Relaxed structures: P4132 Ta3Al2C(100) on Fm-3m TiC(100)

1 cell of Ta3Al2C(100) on 5 of TiC(100), with [001] along [01-3]; the film is strained by −2.9% and −2.9% in the plane and +2.5% along its normal. The learned potential PET-MAD placed the film on the substrate, for up to three pairs of terminations. DFT then relaxed up to 6 Å on each side of the interface, with the rest of the substrate held and the rest of the film rigid, and the same atoms of each slab alone.

The strained slab of P4132 Ta3Al2C(100) alone (14 Al, 7 C and 21 Ta atoms), relaxed in r2SCAN+rVV10:
42
Lattice="3.0589 6.1178 0 -6.1178 3.0589 0 0 0 25.6" pbc="T T F"
C -4.884 3.55 6.809
Ta -0.962 4.82 6.902
Al 1.786 4.721 7.033
Ta -1.547 7.7 7.149
Ta -3.632 4.934 7.644
Al -1.977 2.557 7.917
C -1.791 5.952 8.383
Ta 0.046 0.67 8.534
Al 0.369 3.427 8.872
Ta 0.317 6.262 8.988
Ta -3.001 7.231 9.604
Al -3.755 2.746 9.792
Ta -1.804 4.694 10.197
C 2.081 5.98 10.252
Al -4.552 5.072 10.632
Ta -1.275 1.944 10.827
Ta 0.814 4.731 11.472
Al -0.832 7.025 11.606
Ta -5.825 2.914 12.025
C -1.019 3.733 12.036
Al -3.15 6.255 12.447
Ta -3.075 3.438 12.605
Ta 0.26 2.458 13.273
Al 1.018 6.941 13.42
C -4.873 3.695 13.841
Ta -0.966 4.992 13.83
Al 1.786 4.618 14.259
Ta -1.509 7.759 14.401
Ta -3.588 4.971 15.052
Al -1.963 2.668 15.237
C -1.762 5.984 15.631
Ta -0.013 0.691 15.669
Al 0.378 3.416 16.089
Ta 0.31 6.269 16.155
Ta -3.03 7.293 16.852
Al -3.806 2.763 17.095
Ta -1.797 4.667 17.311
C 2.099 6.01 17.544
Ta -1.262 1.91 17.958
Al -4.506 5.196 17.989
Ta 0.731 4.739 18.513
Al -0.886 6.88 18.778

The interface (14 Al, 37 C, 21 Ta and 30 Ti atoms), relaxed in r2SCAN+rVV10:
102
Lattice="3.0589 6.1178 0 -6.1178 3.0589 0 0 0 38.4" pbc="T T F"
C -0.001 0 7.018
C -3.06 3.059 7.018
C -0.001 3.059 7.018
C -3.06 6.118 7.018
C -0.001 6.118 7.018
Ti -1.531 1.53 7.119
Ti -4.59 4.589 7.119
Ti -1.531 4.589 7.119
Ti 1.528 4.589 7.119
Ti -1.531 7.648 7.119
Ti -0.001 0.002 9.208
C -1.531 1.529 9.191
Ti -3.06 3.061 9.208
Ti -0.001 3.061 9.208
C -4.59 4.588 9.191
C -1.531 4.588 9.191
C 1.528 4.588 9.191
Ti -3.06 6.12 9.208
Ti -0.001 6.12 9.208
C -1.531 7.647 9.191
C -3.059 3.058 11.345
C 0 3.058 11.345
C -3.059 6.117 11.345
C 0 6.117 11.345
C 3.059 6.117 11.345
Ti -1.531 1.532 11.352
Ti -4.589 4.591 11.352
Ti -1.531 4.591 11.352
Ti 1.528 4.591 11.352
Ti -1.53 7.65 11.352
Ti -0.011 0.012 13.473
C -1.528 1.529 13.521
Ti -3.051 3.073 13.491
Ti -0.001 3.058 13.511
C -4.585 4.596 13.506
C -1.531 4.59 13.528
C 1.521 4.589 13.522
Ti -3.065 6.104 13.495
Ti 0.005 6.109 13.494
C -1.53 7.646 13.532
Ti -1.56 1.541 15.635
Ti -4.579 4.594 15.641
Ti 1.527 4.574 15.638
Ti -1.529 7.64 15.558
C -3.062 9.168 15.618
C -3.063 3.046 15.673
C -0.001 3.064 15.717
Ti -1.519 4.605 15.671
C -3.047 6.135 15.723
C -0.023 6.129 15.734
Ti -0.052 0.05 17.588
Ti -2.998 3.051 17.721
Ti 0.016 3.033 17.802
C -4.578 4.577 17.793
Ti -3.08 6.087 17.839
C -1.556 1.527 17.935
C -1.516 4.577 17.912
C 1.51 4.603 17.865
Ti -0.011 6.064 17.855
C -1.652 7.771 18.523
Al 2.28 4.959 19.675
Ta -4.675 3.747 19.763
Al -1.923 4.464 20
Ta -1.702 1.597 20.142
Ta -1.443 7.172 20.669
C 0.225 2.064 20.785
Al 0.395 5.196 21.31
Ta -4.006 5.955 21.439
Ta 0.044 0.093 22.121
Al -3.188 3.264 22.096
Ta -0.501 2.858 22.647
C -2.623 7.237 22.59
Al 0.573 7.067 23.037
Ta -1.699 5.401 23.206
Ta 1.63 4.417 23.85
Al -4.394 4.639 23.995
C -0.427 4.128 24.452
Ta -1.731 8.012 24.451
Al -0.61 0.832 24.843
Ta -2.261 3.122 24.994
Ta -0.173 5.917 25.675
Al -2.993 5.844 25.834
C -3.531 1.853 26.247
Ta 0.368 3.154 26.244
Al 2.354 5.101 26.652
Ta -4.521 3.675 26.802
Ta -1.734 1.591 27.451
Al -1.818 4.428 27.621
C 0.344 1.879 28.028
Ta -1.434 7.163 28.054
Al 0.511 5.237 28.453
Ta -3.969 5.981 28.637
Ta 0.053 0.111 29.269
Al -3.22 3.237 29.412
Ta -0.471 2.927 29.741
C -2.69 7.209 29.853
Al 0.741 7.014 30.378
Ta -1.693 5.379 30.565
Ta 1.692 4.315 31.119
Al -4.572 4.629 31.256
Ta -1.556 7.989 31.376
C -0.302 4.148 31.452

The strained slab of P4132 Ta3Al2C(100) alone (14 Al, 7 C and 21 Ta atoms), relaxed in r2SCAN+rVV10:
42
Lattice="3.0589 6.1178 0 -6.1178 3.0589 0 0 0 25.6" pbc="T T F"
Al 2.505 5.059 6.808
Ta -4.547 3.579 7.081
Ta -1.735 1.608 7.617
Al -1.921 4.453 7.641
C 0.297 1.921 8.03
Ta -1.403 7.204 8.283
Al 0.494 5.184 8.495
Ta -4.029 5.929 8.733
Ta 0.063 0.127 9.445
Al -3.213 3.256 9.516
Ta -0.49 2.867 9.899
C -2.724 7.235 9.955
Al 0.589 7.039 10.359
Ta -1.722 5.396 10.535
Ta 1.624 4.427 11.193
Al -4.414 4.663 11.337
C -0.427 4.12 11.751
Ta -1.726 8.015 11.763
Al -0.618 0.84 12.179
Ta -2.25 3.131 12.324
Ta -0.174 5.923 12.998
Al -2.994 5.851 13.157
C -3.533 1.859 13.57
Ta 0.367 3.161 13.568
Al 2.353 5.108 13.975
Ta -4.522 3.682 14.125
Ta -1.735 1.598 14.774
Al -1.819 4.435 14.944
C 0.343 1.886 15.351
Ta -1.435 7.17 15.377
Al 0.509 5.243 15.776
Ta -3.97 5.988 15.96
Ta 0.052 0.118 16.592
Al -3.221 3.244 16.735
Ta -0.472 2.934 17.064
C -2.691 7.215 17.176
Al 0.74 7.021 17.701
Ta -1.694 5.386 17.888
Ta 1.691 4.321 18.442
Al -4.573 4.635 18.579
Ta -1.557 7.996 18.699
C -0.303 4.154 18.775

The interface (14 Al, 37 C, 21 Ta and 30 Ti atoms), relaxed in r2SCAN+rVV10:
102
Lattice="3.0589 6.1178 0 -6.1178 3.0589 0 0 0 38.4" pbc="T T F"
C -0.001 0 7.046
C -3.06 3.059 7.046
C -0.001 3.059 7.046
C -3.06 6.118 7.046
C -0.001 6.118 7.046
Ti -1.531 1.53 7.147
Ti -4.59 4.589 7.147
Ti -1.531 4.589 7.147
Ti 1.528 4.589 7.147
Ti -1.531 7.648 7.147
Ti -0.001 0.002 9.236
C -1.531 1.529 9.22
Ti -3.06 3.061 9.236
Ti -0.001 3.061 9.236
C -4.59 4.588 9.22
C -1.531 4.588 9.22
C 1.528 4.588 9.22
Ti -3.06 6.12 9.236
Ti -0.001 6.12 9.236
C -1.531 7.647 9.22
Ti -1.531 1.532 11.381
C -3.059 3.058 11.373
C 0 3.058 11.373
Ti -4.589 4.591 11.381
Ti -1.531 4.591 11.381
Ti 1.528 4.591 11.381
C -3.059 6.117 11.373
C 0 6.117 11.373
C 3.059 6.117 11.373
Ti -1.53 7.65 11.381
Ti -0.006 0.005 13.528
C -1.531 1.535 13.547
Ti -3.055 3.067 13.522
Ti 0 3.069 13.525
C 1.53 4.588 13.537
Ti -3.065 6.124 13.524
Ti -0.003 6.121 13.523
C -1.533 7.653 13.545
C -4.59 4.597 13.559
C -1.529 4.594 13.55
C 0.001 0.007 15.716
Ti -1.514 1.537 15.665
C -3.058 3.087 15.694
C -0.003 3.063 15.73
Ti -4.587 4.594 15.662
Ti -1.542 4.6 15.67
Ti 1.527 4.598 15.676
C -3.07 6.121 15.749
C -0.007 6.129 15.686
Ti -1.546 7.67 15.651
Ti -0.066 6.211 17.71
Ti -0.008 3.034 17.798
Ti -3.075 3.079 17.75
C 1.523 4.584 17.831
C -1.505 7.683 17.84
C -1.536 1.537 17.873
Ti -6.055 3.053 17.854
Ti -3.074 6.126 17.851
C -1.538 4.633 17.985
C -4.59 4.546 18.068
Al -1.874 1.766 19.818
Ta 1.232 4.993 19.808
Ta -1.537 4.561 20.126
C -2.998 8.674 20.176
Ta -4.203 3.409 20.502
Al 0.416 2.607 20.66
Ta -3.089 6.696 21.4
Al -0.337 6.732 21.485
C -2.896 4.583 21.863
Ta 2.439 6.4 22.066
Al 0.448 4.435 22.448
Ta -1.876 2.79 22.529
Ta -4.611 4.856 23.164
Al -1.487 8.161 23.331
Ta -1.884 5.402 23.729
C -0.579 1.568 23.801
Al -3.802 7.398 24.191
Ta 0.643 6.638 24.355
Ta -0.328 3.315 25.009
Al -3.162 3.241 25.165
Ta 0.2 0.551 25.575
C -0.642 5.367 25.578
Al -3.935 5.561 25.988
Ta -1.637 7.192 26.145
Ta 1.156 5.112 26.784
Al -1.986 1.825 26.966
Ta -1.615 4.58 27.395
C -2.888 8.451 27.371
Al 0.333 2.609 27.796
Ta -4.141 3.367 27.951
Ta -3.18 6.668 28.579
Al -0.346 6.777 28.777
Ta 2.407 6.373 29.122
C -2.942 4.594 29.223
Al 0.438 4.429 29.629
Ta -1.829 2.797 29.747
Ta -4.798 4.881 30.403
Al -1.388 8.205 30.717
Ta -1.849 5.476 30.752
C -0.633 1.472 30.989
Ta 0.782 6.581 31.419
Al -3.797 7.313 31.433

The strained slab of P4132 Ta3Al2C(100) alone (14 Al, 7 C and 21 Ta atoms), relaxed in r2SCAN+rVV10:
42
Lattice="3.0589 6.1178 0 -6.1178 3.0589 0 0 0 25.6" pbc="T T F"
Al -1.974 1.961 6.9
Ta 1.223 5.293 6.922
C -2.981 8.577 7.369
Ta -1.543 4.598 7.625
Al 0.47 2.69 7.699
Ta -4.243 3.296 7.982
Ta -3.117 6.748 8.579
Al -0.317 6.814 8.73
C -2.939 4.651 9.148
Ta -0.654 0.334 9.23
Al 0.453 4.483 9.601
Ta -1.869 2.845 9.785
Ta -4.635 4.918 10.398
Al -1.505 8.206 10.568
C -0.577 1.601 11.007
Ta -1.875 5.451 10.962
Al -3.823 7.447 11.398
Ta 0.653 6.691 11.579
Ta -0.326 3.365 12.252
Al -3.161 3.294 12.389
Ta 0.2 0.603 12.8
C -0.641 5.42 12.802
Al -3.935 5.613 13.212
Ta -1.636 7.245 13.369
Ta 1.157 5.165 14.008
Al -1.985 1.877 14.19
Ta -1.615 4.633 14.619
C -2.887 8.504 14.595
Al 0.333 2.661 15.021
Ta -4.14 3.42 15.175
Ta -3.18 6.721 15.803
Al -0.345 6.829 16.002
Ta 2.408 6.425 16.347
C -2.941 4.646 16.447
Al 0.438 4.481 16.853
Ta -1.829 2.849 16.971
Ta -4.797 4.933 17.628
Al -1.387 8.257 17.941
Ta -1.849 5.529 17.977
C -0.632 1.524 18.213
Ta 0.783 6.633 18.643
Al -3.796 7.365 18.657
